Relaxed structures: Im-3m Ta(110) on Im-3m Fe(110)

3 cells of Ta(110) on 4 of Fe(110), with [1-1-1] along [001]; the film is strained by +0.1% and +0.1% in the plane and −0.1% along its normal. The learned potential PET-MAD placed the film on the substrate, for up to three pairs of terminations. DFT then relaxed up to 6 Å on each side of the interface, with the rest of the substrate held and the rest of the film rigid, and the same atoms of each slab alone.

The interface (Fe24Ta15), relaxed in r2SCAN+rVV10:
39
Lattice="1.6483 2.3311 0 -6.5933 4.6621 0 0 0 35.84" pbc="T T F"
Fe -1.648 1.166 7.127
Fe 0.824 1.166 7.127
Fe -4.945 3.497 7.127
Fe -2.473 3.497 7.127
Fe 0 0 9.146
Fe -3.297 2.331 9.146
Fe -0.824 2.331 9.146
Fe -4.121 4.662 9.146
Fe -1.648 1.166 11.165
Fe 0.824 1.165 11.165
Fe -4.945 3.497 11.165
Fe -2.473 3.497 11.165
Fe 0.002 0.002 13.179
Fe -3.295 2.333 13.179
Fe -0.824 2.336 13.184
Fe -4.117 4.661 13.184
Fe -1.635 1.176 15.201
Fe 0.827 1.169 15.188
Fe -2.468 3.5 15.211
Fe -3.303 5.824 15.201
Fe -3.291 2.337 17.234
Fe -0.785 2.402 17.214
Fe -4.148 4.601 17.212
Fe -6.588 4.664 17.216
Ta -0.904 1.108 19.449
Ta -3.989 5.891 19.447
Ta -2.45 3.497 19.45
Ta -4.084 3.506 21.8
Ta -0.809 3.49 21.799
Ta -5.742 5.83 21.762
Ta -0.797 1.167 24.074
Ta -2.446 3.498 24.074
Ta -4.094 5.829 24.074
Ta -4.095 3.5 26.436
Ta -0.798 3.5 26.436
Ta -5.743 5.831 26.436
Ta -0.802 1.167 28.639
Ta -2.45 3.498 28.639
Ta -4.098 5.83 28.639

The strained slab of Im-3m Ta(110) alone (Ta15), relaxed in r2SCAN+rVV10:
15
Lattice="1.6483 2.3311 0 -6.5933 4.6621 0 0 0 22.4" pbc="T T F"
Ta -0.801 1.154 6.66
Ta -2.45 3.485 6.66
Ta -4.098 5.816 6.66
Ta -4.098 3.485 8.89
Ta -0.801 3.485 8.89
Ta -5.746 5.816 8.89
Ta -0.802 1.154 11.201
Ta -2.45 3.485 11.201
Ta -4.098 5.816 11.201
Ta -4.099 3.487 13.563
Ta -0.803 3.487 13.563
Ta -5.747 5.818 13.563
Ta -0.806 1.154 15.766
Ta -2.454 3.485 15.766
Ta -4.103 5.816 15.766
